Relaxed structures: I41md NbAs(001) on Fm-3m CaO(100)

1 cell of NbAs(001) on 1 of CaO(100), with [100] along [011]; the film is strained by −1.9% and −1.9% in the plane and +2.1% along its normal. The learned potential PET-MAD placed the film on the substrate, for up to three pairs of terminations. DFT then relaxed up to 6 Å on each side of the interface, with the rest of the substrate held and the rest of the film rigid, and the same atoms of each slab alone.

The strained slab of I41md NbAs(001) alone (4 As and 4 Nb atoms), relaxed in r2SCAN+rVV10:
8
Lattice="3.3892 0 0 0 3.3892 0 0 0 23.04" pbc="T T F"
Nb 1.697 1.692 6.539
As 0.002 3.386 7.43
Nb 1.697 3.387 9.416
As 0.002 1.692 10.431
Nb 0.003 3.387 12.407
As 1.697 1.69 13.414
Nb 0.005 1.688 15.414
As 1.697 3.382 16.386
